Relaxed structures from a DFT study of Cu on Si's site in SiC (P63mc)

They can include metastable forms and reference structures, such as a clean host or a free molecule. Learned potentials proposed many of the starting structures, and made any amorphous part.

A periodic cell (C48CuSi47, charge +2, net moment 1 μB), relaxed in HSE06:
96
Lattice="0 0 10.0772 9.2335 5.3309 0 0 10.6619 0" pbc="T T T"
C 1.632 2.721 1.824
C 0.003 5.342 1.883
C 3.077 5.336 1.878
C 6.147 5.325 1.887
C 1.533 8.003 1.883
C 4.608 8.001 1.885
C 7.59 8.048 1.861
C 3.087 10.658 1.882
C 6.156 10.655 1.881
C 4.616 13.323 1.879
C 7.693 13.317 1.886
C 9.225 15.881 1.865
Cu 0.022 1.792 2.501
Si 4.609 4.438 2.525
Si 7.659 4.431 2.546
Si 1.536 4.474 2.527
Si 3.081 7.112 2.533
Si 6.13 7.081 2.545
Si 1.581 9.777 2.549
Si 4.626 9.767 2.527
Si 7.719 9.808 2.546
Si 3.103 12.418 2.528
Si 6.16 12.438 2.532
Si 9.232 12.45 2.528
C 1.535 4.446 4.408
C 4.609 4.438 4.412
C 3.074 7.106 4.415
C 6.137 7.101 4.423
C 1.542 9.767 4.425
C 4.618 9.771 4.415
C 7.691 9.779 4.423
C 3.082 12.432 4.409
C 6.154 12.437 4.415
C 9.232 12.44 4.417
C 7.681 15.092 4.424
C 9.203 7.088 4.505
Si 1.564 2.677 5.012
Si 0.001 5.337 5.046
Si 3.077 5.332 5.04
Si 6.141 5.322 5.05
Si 1.538 7.988 5.048
Si 4.603 7.999 5.048
Si 7.65 8.01 5.037
Si 3.084 10.658 5.047
Si 6.149 10.665 5.046
Si 4.619 13.326 5.041
Si 7.691 13.316 5.05
Si 9.224 15.946 5.042
C 1.526 2.657 6.912
C 0 5.335 6.926
C 3.073 5.332 6.922
C 6.149 5.328 6.93
C 9.231 5.333 6.934
C 1.538 7.998 6.933
C 4.616 7.994 6.933
C 7.696 7.993 6.93
C 3.083 10.659 6.927
C 6.159 10.66 6.931
C 4.617 13.323 6.923
C 7.694 13.328 6.934
Si 0 3.562 7.542
Si 3.083 3.556 7.535
Si 7.684 6.213 7.549
Si 1.548 11.544 7.543
Si 1.539 6.221 7.558
Si 4.611 6.217 7.559
Si 0 8.88 7.556
Si 3.08 8.884 7.56
Si 6.151 8.887 7.553
Si 4.621 11.548 7.557
Si 7.696 11.553 7.56
Si 6.153 14.213 7.56
C 0.008 3.562 9.441
C 3.088 3.56 9.432
C 1.55 11.552 9.442
C 6.156 3.554 9.454
C 1.54 6.225 9.452
C 4.617 6.22 9.453
C 7.692 6.218 9.45
C 0.001 8.887 9.463
C 3.083 8.886 9.454
C 6.157 8.883 9.46
C 4.623 11.549 9.451
C 7.698 11.554 9.454
Si 0.008 0.025 10.041
Si 1.547 2.67 10.024
Si 7.719 7.992 10.038
Si 0.003 5.342 10.069
Si 3.076 5.334 10.066
Si 6.149 5.327 10.073
Si 1.547 8.001 10.072
Si 4.617 7.991 10.075
Si 3.09 10.659 10.068
Si 6.164 10.666 10.069
Si 4.619 13.324 10.067
Si 7.69 13.331 10.076

A periodic cell (C48CuSi47, charge +1), relaxed in HSE06:
96
Lattice="0 0 10.0772 9.2335 5.3309 0 0 10.6619 0" pbc="T T T"
Si 0.002 0.035 0.008
Si 6.153 5.332 -0.001
Si 1.547 8.003 0.004
Si 7.687 13.33 0.007
C 1.583 2.766 1.794
C 7.647 8.074 1.827
C 4.593 2.669 1.877
C 6.16 5.326 1.89
C 0.007 5.355 1.874
C 3.092 5.356 1.875
C 1.545 7.999 1.891
C 4.634 8.01 1.882
C 3.07 10.662 1.888
C 6.151 10.661 1.877
C 7.682 13.311 1.894
C 9.213 15.882 1.926
Cu 0.065 1.796 2.528
Si 3.055 1.77 2.515
Si 4.612 4.447 2.521
Si 1.547 4.485 2.502
Si 0 7.12 2.527
Si 3.096 7.118 2.526
Si 6.172 7.088 2.533
Si 4.619 9.777 2.523
Si 7.723 9.814 2.528
Si 6.145 12.434 2.528
Si 1.565 9.763 2.564
Si 7.663 15.076 2.562
C 1.534 4.433 4.395
C 4.611 4.435 4.411
C 3.076 7.102 4.413
C 6.146 7.095 4.414
C 1.542 9.755 4.44
C 4.615 9.767 4.413
C 7.698 9.762 4.411
C 3.071 12.428 4.402
C 6.148 12.425 4.414
C 9.231 12.433 4.417
C 7.677 15.076 4.44
C 9.198 7.019 4.509
Si 1.543 2.657 5.008
Si 0.003 5.326 5.034
Si 3.075 5.324 5.031
Si 6.145 5.318 5.05
Si 4.61 7.992 5.039
Si 7.67 7.984 5.033
Si 3.079 10.655 5.047
Si 6.154 10.651 5.038
Si 4.613 13.32 5.032
Si 1.538 7.981 5.052
Si 7.688 13.305 5.053
Si 9.221 15.931 5.076
C 1.526 2.653 6.909
C 0.001 5.332 6.918
C 3.075 5.331 6.915
C 6.152 5.327 6.933
C 1.536 7.993 6.939
C 4.615 7.994 6.925
C 7.697 7.988 6.926
C 3.077 10.66 6.931
C 6.156 10.657 6.924
C 4.616 13.321 6.916
C 7.693 13.32 6.939
C 9.23 15.974 6.962
Si 0 3.561 7.535
Si 3.083 3.557 7.53
Si 6.153 8.883 7.546
Si 1.541 6.218 7.554
Si 4.614 6.218 7.555
Si 7.691 6.211 7.562
Si 3.079 8.883 7.56
Si 1.539 11.543 7.559
Si 4.618 11.548 7.554
Si 7.695 11.546 7.556
Si 6.153 14.211 7.559
Si 9.232 14.206 7.579
C 0.008 3.577 9.425
C 3.093 3.572 9.415
C 1.544 6.23 9.448
C 4.623 6.229 9.45
C 6.155 8.895 9.444
C 4.616 11.555 9.45
C 7.696 11.557 9.45
C 1.542 0.903 9.458
C 6.158 3.558 9.455
C 7.695 6.228 9.462
C 0 8.893 9.488
C 3.08 8.892 9.456
Si 1.55 2.698 10.026
Si 7.717 8.015 10.029
Si 4.612 2.67 10.062
Si 0.004 5.349 10.063
Si 3.083 5.342 10.063
Si 4.62 8.002 10.07
Si 3.078 10.667 10.074
Si 6.157 10.672 10.066

A periodic cell (C48CuSi47, charge +1, net moment 2 μB), relaxed in DD-RSH-CAM:
96
Lattice="0 0 10.0772 9.2335 5.3309 0 0 10.6619 0" pbc="T T T"
C 1.647 2.743 1.83
C 7.582 8.045 1.836
C 9.203 15.871 1.826
C 0.005 5.337 1.888
C 3.08 5.343 1.885
C 6.146 5.322 1.888
C 1.532 8.002 1.883
C 4.611 8.002 1.884
C 3.08 10.661 1.887
C 6.153 10.65 1.884
C 4.614 13.321 1.883
C 7.688 13.31 1.886
Cu 0.018 1.772 2.521
Si 4.609 4.438 2.523
Si 1.544 4.47 2.531
Si 3.082 7.112 2.527
Si 6.135 7.078 2.54
Si 1.559 9.778 2.534
Si 4.619 9.767 2.525
Si 7.72 9.797 2.546
Si 3.091 12.424 2.533
Si 6.158 12.434 2.529
Si 9.229 12.445 2.523
Si 7.666 15.086 2.529
C 3.077 1.776 4.416
C 4.614 4.442 4.414
C 1.54 4.452 4.415
C -0.001 7.109 4.414
C 3.077 7.11 4.414
C 6.15 7.107 4.42
C 1.539 9.773 4.415
C 4.615 9.774 4.416
C 7.694 9.78 4.422
C 6.152 12.438 4.415
C 7.688 15.098 4.414
C 9.224 7.116 4.556
Si 1.557 2.684 5.041
Si 4.616 2.666 5.039
Si 0.004 5.336 5.047
Si 3.08 5.335 5.041
Si 6.151 5.326 5.043
Si 1.54 7.994 5.038
Si 4.611 7.999 5.041
Si 3.078 10.663 5.044
Si 6.15 10.666 5.043
Si 7.692 13.321 5.04
Si 9.228 15.97 5.04
Si 7.67 8.012 5.053
C 1.542 2.668 6.932
C 0.001 5.335 6.929
C 3.08 5.333 6.925
C 6.154 5.327 6.925
C 1.542 7.995 6.924
C 4.617 7.996 6.927
C 7.688 7.999 6.939
C -0.001 10.656 6.931
C 3.078 10.66 6.927
C 6.153 10.664 6.929
C 4.618 13.326 6.924
C 7.692 13.324 6.924
Si 0.002 3.56 7.549
Si 7.69 6.215 7.547
Si 0 8.872 7.549
Si 1.543 11.549 7.549
Si 3.086 3.559 7.551
Si 1.543 6.22 7.558
Si 4.618 6.219 7.556
Si 3.079 8.884 7.557
Si 6.15 8.89 7.554
Si 4.615 11.551 7.558
Si 7.695 11.55 7.558
Si 6.155 14.212 7.557
C 0.004 3.557 9.445
C 3.089 3.56 9.442
C 7.693 6.213 9.441
C 0.001 8.872 9.44
C 1.54 11.548 9.445
C 1.543 6.219 9.454
C 4.621 6.22 9.451
C 3.081 8.884 9.452
C 6.152 8.889 9.452
C 4.617 11.548 9.454
C 7.697 11.548 9.453
C 6.158 14.215 9.453
Si 1.543 2.666 10.042
Si 7.706 7.986 10.033
Si 9.232 15.988 10.038
Si 0.003 5.334 10.073
Si 3.082 5.333 10.073
Si 6.153 5.327 10.073
Si 1.542 7.998 10.07
Si 4.617 7.993 10.073
Si 3.078 10.659 10.072
Si 6.159 10.663 10.072
Si 4.619 13.325 10.071
Si 7.693 13.325 10.074

A periodic cell (C48CuSi47, net moment 3 μB), relaxed in DD-RSH-CAM:
96
Lattice="0 0 10.0772 9.2335 5.3309 0 0 10.6619 0" pbc="T T T"
Si 4.617 2.667 0
Si 3.08 5.331 0.001
Si 6.158 5.332 0
Si 4.617 7.997 0
Si 7.694 13.327 0
C 1.638 2.722 1.845
C 7.581 8.061 1.84
C 0 10.533 1.841
C 0 5.335 1.888
C 3.08 5.336 1.889
C 6.151 5.328 1.89
C 1.542 7.988 1.887
C 4.603 7.999 1.888
C 3.082 10.659 1.888
C 6.149 10.669 1.887
C 4.622 13.326 1.889
C 7.69 13.315 1.888
Si 4.612 4.44 2.521
Si 1.536 4.452 2.524
Si 3.077 7.108 2.522
Si 6.142 7.101 2.524
Cu 9.227 7.105 2.511
Si 1.551 9.768 2.525
Si 4.617 9.771 2.519
Si 7.696 9.787 2.525
Si 3.086 12.43 2.524
Si 6.155 12.438 2.522
Si 9.232 12.441 2.519
Si 7.682 15.096 2.524
C 1.54 4.446 4.415
C 4.616 4.442 4.415
C -0.001 7.107 4.414
C 3.079 7.105 4.414
C 6.151 7.108 4.416
C 1.544 9.765 4.416
C 4.616 9.773 4.414
C 7.69 9.782 4.415
C 3.081 12.437 4.415
C 6.153 12.441 4.414
C 7.692 15.099 4.416
C -0.001 1.776 4.535
Si 1.551 2.672 5.039
Si 4.617 2.666 5.039
Si 0.001 5.331 5.039
Si 3.079 5.33 5.039
Si 6.156 5.331 5.038
Si 1.542 7.99 5.037
Si 4.615 7.997 5.037
Si 7.683 8.006 5.035
Si 0.003 10.646 5.035
Si 3.079 10.661 5.039
Si 6.152 10.667 5.038
Si 7.694 13.324 5.037
C 1.544 2.668 6.933
C 4.619 2.667 6.926
C 3.081 5.332 6.926
C 6.157 5.331 6.926
C 1.542 7.991 6.925
C 4.616 7.996 6.925
C 7.688 8.001 6.93
C 0.001 10.652 6.93
C 3.079 10.659 6.926
C 6.153 10.667 6.925
C 9.232 10.664 6.926
C 7.693 13.326 6.925
Si 0 3.556 7.553
Si 3.084 3.557 7.557
Si 6.158 3.555 7.559
Si 1.541 6.216 7.559
Si 4.619 6.22 7.559
Si 7.698 6.22 7.552
Si 0.003 8.876 7.554
Si 3.079 8.883 7.559
Si 6.151 8.891 7.554
Si 1.541 11.548 7.553
Si 4.615 11.553 7.558
Si 7.694 11.551 7.559
C 0.001 3.557 9.447
C 3.086 3.558 9.447
C 7.695 6.219 9.446
C 0.002 8.874 9.444
C 6.148 8.892 9.444
C 1.542 11.549 9.447
C 6.158 3.555 9.454
C 1.541 6.217 9.454
C 4.619 6.22 9.454
C 3.078 8.883 9.453
C 4.615 11.553 9.453
C 7.694 11.551 9.454
Si 1.537 2.664 10.06
Si 1.539 7.994 10.076
Si 7.693 7.997 10.057
Si 0 10.66 10.057
Si 3.077 10.66 10.076
Si 6.153 10.663 10.076
Si 9.232 10.662 10.076

A periodic cell (C48CuSi47, charge -1, net moment 2 μB), relaxed in DD-RSH-CAM:
96
Lattice="0 0 10.0772 9.2335 5.3309 0 0 10.6619 0" pbc="T T T"
Si 1.555 2.68 0.015
Si 4.621 2.67 0.002
Si 0 5.325 0.003
Si 3.086 5.333 0.004
Si 6.159 5.332 0.003
Si 1.537 7.991 0.003
Si 4.613 7.999 0.002
Si 3.068 10.667 0.006
Si 6.152 10.662 0.001
Si 7.697 13.32 0.005
Si 9.228 15.976 0.02
C 1.658 2.764 1.844
C 7.545 8.076 1.827
C 0.004 5.333 1.89
C 6.154 5.324 1.89
C 3.094 5.358 1.891
C 1.544 7.984 1.89
C 4.603 8.005 1.89
C 3.066 10.666 1.891
C 6.142 10.664 1.889
C 4.633 13.325 1.888
C 7.683 13.3 1.892
C 9.2 15.859 1.856
Cu 0.077 1.752 2.542
Si 3.07 1.799 2.508
Si 1.561 4.448 2.507
Si 4.615 4.442 2.514
Si 3.078 7.111 2.516
Si 6.14 7.095 2.524
Si 1.515 9.77 2.511
Si 4.604 9.778 2.518
Si 7.7 9.788 2.526
Si 6.154 12.434 2.516
Si 9.231 12.437 2.516
Si 7.697 15.085 2.512
C 3.077 1.779 4.411
C 1.543 4.446 4.412
C 4.617 4.442 4.412
C -0.001 7.105 4.413
C 3.076 7.109 4.411
C 6.149 7.106 4.415
C 1.535 9.771 4.411
C 4.613 9.774 4.414
C 7.694 9.774 4.415
C 6.154 12.435 4.411
C 7.689 15.095 4.413
C 9.226 7.103 4.519
Si 1.525 2.66 5.038
Si 4.613 2.663 5.032
Si 0.005 5.327 5.032
Si 3.077 5.33 5.033
Si 6.16 5.328 5.032
Si 9.228 5.339 5.04
Si 1.538 7.999 5.033
Si 4.615 7.997 5.034
Si 7.706 7.985 5.041
Si 3.069 10.667 5.03
Si 6.155 10.66 5.034
Si 7.694 13.325 5.035
C 1.55 2.67 6.937
C 0.001 5.327 6.923
C 3.083 5.334 6.922
C 6.158 5.331 6.923
C 1.54 7.991 6.923
C 4.611 7.998 6.923
C 7.683 8.001 6.937
C 0 10.646 6.939
C 3.073 10.664 6.924
C 6.152 10.664 6.923
C 4.623 13.327 6.921
C 7.694 13.32 6.923
Si 1.534 0.891 7.567
Si 0.005 3.55 7.559
Si 3.087 3.557 7.556
Si 1.541 6.215 7.556
Si 4.622 6.221 7.556
Si 7.7 6.217 7.56
Si 0.001 8.874 7.56
Si 3.074 8.888 7.557
Si 6.15 8.888 7.553
Si 7.696 11.545 7.556
Si 4.613 11.552 7.556
Si 6.162 14.216 7.556
C 3.095 3.563 9.437
C 0.002 8.869 9.441
C 6.145 8.892 9.442
C 1.534 0.891 9.461
C 0.003 3.555 9.45
C 1.542 6.214 9.452
C 4.623 6.225 9.45
C 7.697 6.216 9.451
C 3.075 8.888 9.453
C 7.694 11.544 9.451
C 4.615 11.553 9.452
C 6.164 14.217 9.452
Si 7.695 7.995 10.053

A periodic cell (C48CuSi47, charge -2, net moment 1 μB), relaxed in DD-RSH-CAM:
96
Lattice="0 0 10.0772 9.2335 5.3309 0 0 10.6619 0" pbc="T T T"
Si 1.553 2.676 0.023
Si 4.619 2.672 0.005
Si 0.001 5.318 0.005
Si 3.084 5.329 0.006
Si 6.161 5.334 0.003
Si 1.533 7.991 0.005
Si 4.612 8.005 0.005
Si 7.682 8 0.017
Si 3.066 10.67 0.006
Si 6.148 10.659 0.004
Si 7.699 13.32 0.005
Si 9.229 15.98 0.02
C 1.671 2.748 1.838
C 7.581 8.044 1.833
C 9.213 15.865 1.839
C 0 5.324 1.89
C 6.153 5.329 1.888
C 3.091 5.358 1.892
C 1.542 7.98 1.891
C 4.594 8.004 1.891
C 3.069 10.667 1.89
C 6.142 10.671 1.891
C 4.644 13.325 1.891
C 7.687 13.303 1.891
Si 3.07 1.804 2.506
Si 1.557 4.427 2.506
Si 4.617 4.443 2.51
Si 3.075 7.114 2.512
Si 6.162 7.124 2.502
Cu 9.221 7.102 2.507
Si 7.681 9.745 2.5
Si 1.505 9.775 2.503
Si 4.604 9.778 2.512
Si 6.157 12.432 2.512
Si 9.231 12.428 2.512
Si 7.71 15.098 2.504
C 3.08 1.781 4.414
C 1.544 4.442 4.414
C 4.617 4.442 4.411
C 0.001 7.105 4.412
C 3.077 7.111 4.41
C 6.155 7.11 4.411
C 1.533 9.772 4.411
C 4.614 9.775 4.412
C 7.692 9.767 4.41
C 6.158 12.435 4.41
C 7.696 15.1 4.412
C 0.007 1.776 4.582
Si 0.001 5.321 5.025
Si 3.076 5.331 5.03
Si 6.163 5.334 5.024
Si 9.232 5.354 5.048
Si 1.539 8.001 5.031
Si 4.621 7.996 5.03
Si 7.717 7.98 5.046
Si 3.07 10.667 5.026
Si 6.16 10.657 5.03
Si 4.617 13.324 5.03
Si 7.696 13.329 5.031
Si 1.522 2.655 5.05
C 1.561 2.678 6.95
C 0 5.327 6.922
C 3.083 5.335 6.92
C 6.157 5.331 6.92
C 1.539 7.991 6.922
C 4.612 7.999 6.921
C 7.676 8.006 6.947
C 0 10.639 6.948
C 3.075 10.664 6.923
C 6.152 10.663 6.921
C 4.624 13.329 6.92
C 7.695 13.32 6.922
Si 1.534 0.893 7.567
Si 0.003 3.547 7.565
Si 3.091 3.56 7.563
Si 1.541 6.215 7.555
Si 4.621 6.223 7.555
Si 7.7 6.221 7.563
Si 0.001 8.874 7.565
Si 3.074 8.887 7.556
Si 6.148 8.889 7.563
Si 7.695 11.544 7.556
Si 4.614 11.553 7.555
Si 6.162 14.216 7.555
C 3.1 3.566 9.436
C 0.001 8.864 9.44
C 6.138 8.896 9.438
C 1.537 0.891 9.456
C 0.001 3.553 9.454
C 1.543 6.215 9.451
C 4.62 6.227 9.45
C 7.692 6.218 9.45
C 3.071 8.888 9.451
C 7.694 11.543 9.451
C 4.614 11.556 9.451
C 6.164 14.214 9.45

A periodic cell (C48CuSi47, charge -3), relaxed in DD-RSH-CAM:
96
Lattice="0 0 10.0772 9.2335 5.3309 0 0 10.6619 0" pbc="T T T"
Si 1.545 2.668 0.04
Si 4.617 2.674 0.009
Si 3.086 5.326 0.009
Si 6.167 5.338 0.008
Si 1.531 7.991 0.01
Si 4.618 8.005 0.01
Si 7.688 8 0.039
Si 9.232 10.649 0.007
Si 0 10.653 0.04
Si 3.066 10.667 0.008
Si 6.147 10.658 0.01
Si 7.702 13.324 0.01
C 1.677 2.744 1.835
C 7.556 8.076 1.833
C 0 10.501 1.834
C 6.16 5.334 1.889
C 3.091 5.352 1.893
C 1.548 7.968 1.894
C 4.59 8.002 1.894
C 3.071 10.663 1.889
C 6.135 10.683 1.894
C 9.232 10.655 1.888
C 4.643 13.329 1.893
C 7.684 13.303 1.894
Si 3.052 1.801 2.502
Si 1.546 4.407 2.502
Si 4.621 4.445 2.506
Si 3.076 7.107 2.511
Si 6.18 7.133 2.5
Cu 9.232 7.108 2.514
Si 7.682 9.739 2.501
Si 1.503 9.779 2.502
Si 4.604 9.778 2.509
Si 6.153 12.438 2.511
Si 9.231 12.427 2.508
Si 7.728 15.113 2.501
C 3.077 1.779 4.412
C 1.541 4.44 4.412
C 4.617 4.442 4.41
C -0.001 7.105 4.412
C 3.079 7.108 4.412
C 6.155 7.111 4.411
C 1.536 9.769 4.412
C 4.614 9.775 4.413
C 7.691 9.773 4.411
C 6.155 12.439 4.412
C 7.696 15.102 4.412
C 9.232 7.107 4.579
Si 0 0.035 5.035
Si 1.507 2.647 5.036
Si 4.61 2.662 5.027
Si 0 5.319 5.023
Si 3.072 5.327 5.027
Si 6.165 5.337 5.022
Si 1.539 8.001 5.027
Si 4.623 7.994 5.027
Si 7.726 7.979 5.034
Si 3.067 10.667 5.023
Si 6.161 10.659 5.027
Si 7.696 13.333 5.026
C 1.559 2.676 6.946
C 0 5.326 6.921
C 3.083 5.334 6.919
C 6.161 5.333 6.921
C 1.541 7.988 6.919
C 4.611 7.998 6.919
C 7.674 8.008 6.945
C 0 10.636 6.946
C 3.073 10.663 6.922
C 6.15 10.668 6.919
C 4.622 13.329 6.919
C 7.692 13.321 6.919
Si 1.53 0.893 7.57
Si 0.001 3.543 7.569
Si 3.087 3.559 7.564
Si 6.16 3.556 7.556
Si 1.54 6.213 7.556
Si 4.622 6.222 7.556
Si 7.706 6.225 7.569
Si 0.001 8.873 7.563
Si 3.074 8.886 7.556
Si 6.148 8.891 7.563
Si 7.695 11.545 7.556
Si 4.612 11.553 7.556
C 3.1 3.566 9.434
C 0.002 8.861 9.433
C 6.137 8.899 9.433
C 0.001 3.554 9.456
C 1.544 6.213 9.451
C 4.622 6.227 9.451
C 7.697 6.22 9.455
C 3.072 8.884 9.451
C 1.54 11.55 9.456
C 7.691 11.546 9.45
C 4.614 11.557 9.451
C 6.165 14.217 9.451

A periodic cell (C48CuSi47, charge +3), relaxed in DD-RSH-CAM:
96
Lattice="0 0 10.0772 9.2335 5.3309 0 0 10.6619 0" pbc="T T T"
C 1.638 2.721 1.842
C 7.557 8.087 1.827
C 0.011 10.503 1.827
C 4.604 2.665 1.883
C 0 5.343 1.886
C 3.074 5.322 1.883
C 6.149 5.327 1.891
C 1.532 7.992 1.879
C 4.601 8.003 1.883
C 3.088 10.656 1.885
C 6.146 10.661 1.878
C 7.693 13.311 1.883
Si 4.611 4.438 2.536
Si 7.656 4.428 2.545
Si 3.08 7.109 2.539
Si 6.124 7.081 2.545
Cu 9.201 7.091 2.495
Si 1.594 9.762 2.546
Si 4.627 9.765 2.529
Si 7.711 9.826 2.545
Si 6.158 12.44 2.539
Si 9.231 12.451 2.53
Si 1.521 4.488 2.552
Si 3.11 12.397 2.552
C 4.62 4.444 4.419
C 1.542 4.454 4.421
C 0.001 7.107 4.417
C 3.079 7.106 4.418
C 6.145 7.108 4.418
C 1.551 9.764 4.418
C 4.617 9.774 4.416
C 7.691 9.789 4.417
C 3.089 12.435 4.421
C 6.155 12.441 4.418
C 7.689 15.096 4.418
C 0.005 1.78 4.539
Si 1.589 2.694 5.034
Si 4.626 2.671 5.049
Si 3.088 5.336 5.049
Si 1.541 7.985 5.046
Si 4.607 8.001 5.047
Si 7.648 8.029 5.026
Si 0.004 10.606 5.028
Si 6.146 10.669 5.046
Si 7.694 13.316 5.046
Si 0.001 5.339 5.054
Si 6.152 5.329 5.054
Si 3.086 10.658 5.054
C 0.002 0.003 6.924
C 1.538 2.664 6.929
C 0.001 5.335 6.929
C 3.081 5.335 6.931
C 6.155 5.33 6.931
C 1.544 7.992 6.929
C 4.612 7.995 6.929
C 7.699 7.996 6.923
C 3.082 10.66 6.93
C 6.155 10.668 6.928
C 4.622 13.327 6.931
C 7.691 13.323 6.929
Si 0.002 3.564 7.535
Si 3.091 3.561 7.546
Si 7.689 6.216 7.538
Si 0.001 8.869 7.54
Si 6.143 8.893 7.539
Si 1.549 11.545 7.536
Si 1.541 6.219 7.56
Si 4.619 6.22 7.562
Si 3.079 8.885 7.56
Si 7.696 11.55 7.559
Si 4.618 11.551 7.56
Si 6.158 14.216 7.562
C 0 3.559 9.437
C 7.693 6.218 9.442
C 6.143 8.889 9.447
C 1.544 11.547 9.437
C 9.232 14.201 9.448
C 3.084 3.557 9.459
C 6.155 3.554 9.457
C 1.539 6.219 9.454
C 4.618 6.218 9.457
C 3.078 8.887 9.453
C 4.617 11.549 9.453
C 7.698 11.547 9.453
Si 0.004 0.006 10.013
Si 1.523 2.655 10.013
Si 7.702 7.997 10.014
Si 0.002 5.34 10.07
Si 3.074 5.337 10.073
Si 6.15 5.326 10.073
Si 1.548 7.996 10.067
Si 4.61 7.991 10.071
Si 3.088 10.658 10.069
Si 6.16 10.669 10.066
Si 4.619 13.319 10.073
Si 7.687 13.323 10.072

A periodic cell (C48CuSi47, charge +2, net moment 1 μB), relaxed in DD-RSH-CAM:
96
Lattice="0 0 10.0772 9.2335 5.3309 0 0 10.6619 0" pbc="T T T"
Si 7.691 13.327 -0.001
C 1.665 2.74 1.819
C 7.566 8.058 1.848
C 0.002 5.34 1.888
C 3.079 5.337 1.882
C 6.148 5.325 1.89
C 1.531 8 1.883
C 4.605 8.002 1.885
C 3.086 10.66 1.888
C 6.152 10.656 1.882
C 4.619 13.325 1.881
C 7.692 13.314 1.886
C 9.222 15.856 1.852
Cu 0.03 1.796 2.497
Si 4.611 4.439 2.527
Si 7.657 4.426 2.544
Si 1.539 4.479 2.53
Si 3.081 7.111 2.534
Si 6.124 7.081 2.543
Si 1.582 9.772 2.549
Si 4.624 9.765 2.528
Si 7.715 9.811 2.548
Si 3.109 12.42 2.53
Si 6.16 12.439 2.534
Si 9.23 12.449 2.528
C 1.538 4.449 4.411
C 4.614 4.441 4.416
C 3.073 7.106 4.417
C 6.137 7.102 4.42
C 1.543 9.766 4.423
C 4.612 9.771 4.417
C 7.689 9.78 4.422
C 3.082 12.435 4.411
C 6.151 12.434 4.417
C 9.23 12.435 4.417
C 7.681 15.088 4.421
C 9.207 7.09 4.529
Si 1.569 2.684 5.016
Si 4.62 2.667 5.042
Si 0 5.333 5.049
Si 3.081 5.333 5.043
Si 1.535 7.986 5.046
Si 4.604 7.998 5.046
Si 7.648 8.012 5.035
Si 3.08 10.661 5.05
Si 6.145 10.663 5.046
Si 7.69 13.313 5.047
Si 9.224 15.944 5.036
Si 6.147 5.325 5.051
C 1.533 2.662 6.918
C 0.001 5.332 6.929
C 3.08 5.336 6.925
C 6.154 5.328 6.931
C 1.54 7.993 6.931
C 4.61 7.996 6.93
C 7.692 7.996 6.928
C -0.001 10.657 6.929
C 3.078 10.661 6.929
C 6.152 10.664 6.931
C 4.62 13.325 6.924
C 7.691 13.32 6.931
Si 0 3.559 7.54
Si 3.091 3.562 7.541
Si 7.69 6.215 7.542
Si 6.146 8.889 7.547
Si 1.542 11.547 7.541
Si 9.232 14.203 7.548
Si 1.541 6.218 7.56
Si 4.619 6.22 7.56
Si 3.076 8.885 7.56
Si 7.695 11.546 7.56
Si 4.615 11.551 7.56
Si 6.157 14.214 7.56
C 1.545 0.892 9.441
C 0.006 3.558 9.441
C 3.091 3.562 9.437
C 7.695 6.218 9.443
C 1.541 6.221 9.455
C 4.622 6.222 9.454
C 0.002 8.878 9.456
C 3.081 8.888 9.454
C 6.152 8.89 9.454
C 7.699 11.55 9.454
C 4.617 11.55 9.455
C 6.16 14.217 9.455
Si 0.004 0.016 10.03
Si 1.549 2.672 10.024
Si 7.71 7.991 10.028
Si 0.003 5.338 10.072
Si 3.081 5.338 10.07
Si 6.153 5.328 10.074
Si 1.547 7.999 10.072
Si 4.615 7.993 10.075
Si 3.084 10.659 10.072
Si 6.16 10.668 10.072
Si 4.623 13.326 10.069

A periodic cell (C48CuSi47, charge +1), relaxed in DD-RSH-CAM:
96
Lattice="0 0 10.0772 9.2335 5.3309 0 0 10.6619 0" pbc="T T T"
Si 6.157 5.336 0.002
Si 1.547 8.003 0.006
Si 7.69 13.333 0.009
C 1.597 2.772 1.786
C 7.632 8.083 1.818
C 4.593 2.668 1.879
C 6.158 5.325 1.895
C 0.005 5.362 1.879
C 3.087 5.352 1.879
C 1.547 7.999 1.893
C 4.629 8.006 1.885
C 3.075 10.659 1.891
C 6.152 10.664 1.881
C 7.68 13.317 1.896
C 9.217 15.868 1.913
Cu 0.068 1.799 2.534
Si 3.055 1.768 2.515
Si 4.608 4.446 2.521
Si 1.541 4.48 2.501
Si 3.094 7.113 2.527
Si 6.168 7.087 2.534
Si 4.624 9.773 2.523
Si 7.723 9.815 2.528
Si 6.146 12.436 2.529
Si 9.232 12.456 2.526
Si 1.565 9.762 2.562
Si 7.665 15.081 2.56
C 1.533 4.434 4.396
C 4.613 4.435 4.412
C 3.074 7.097 4.415
C 6.143 7.096 4.414
C 1.542 9.752 4.438
C 4.612 9.766 4.415
C 7.694 9.765 4.411
C 3.072 12.428 4.402
C 6.148 12.426 4.414
C 9.23 12.433 4.417
C 7.677 15.075 4.438
C 9.196 7.023 4.522
Si 1.544 2.656 5.008
Si 0.001 5.326 5.035
Si 3.075 5.321 5.034
Si 4.606 7.991 5.039
Si 7.667 7.986 5.03
Si 3.076 10.655 5.048
Si 6.15 10.653 5.039
Si 4.613 13.32 5.033
Si 6.148 5.319 5.05
Si 1.539 7.979 5.051
Si 7.687 13.306 5.053
Si 9.222 15.933 5.067
C 1.53 2.657 6.909
C 0 5.333 6.918
C 3.076 5.333 6.917
C 6.154 5.328 6.933
C 1.539 7.989 6.938
C 4.612 7.993 6.925
C 7.691 7.993 6.924
C 3.078 10.66 6.931
C 6.155 10.661 6.925
C 4.619 13.322 6.917
C 7.693 13.319 6.939
C 9.232 15.968 6.954
Si 0 3.56 7.53
Si 3.087 3.558 7.532
Si 6.148 8.887 7.545
Si 1.54 6.216 7.558
Si 4.616 6.218 7.557
Si 7.696 6.212 7.553
Si 0.001 8.872 7.576
Si 3.078 8.883 7.562
Si 1.537 11.544 7.552
Si 4.616 11.549 7.558
Si 7.695 11.547 7.559
Si 6.155 14.212 7.561
C 0.008 3.575 9.419
C 3.095 3.571 9.415
C 6.154 8.895 9.441
C 1.545 0.903 9.452
C 6.159 3.561 9.458
C 1.542 6.228 9.453
C 4.623 6.226 9.453
C 7.697 6.23 9.453
C 0.003 8.891 9.483
C 3.084 8.89 9.457
C 4.618 11.555 9.454
C 7.697 11.559 9.453
Si 1.55 2.697 10.024
Si 7.717 8.014 10.024
Si 0.003 0.035 10.075
Si 4.612 2.671 10.065
Si 0.002 5.344 10.066
Si 3.083 5.34 10.067
Si 4.624 8 10.074
Si 3.078 10.665 10.076
Si 6.16 10.669 10.069
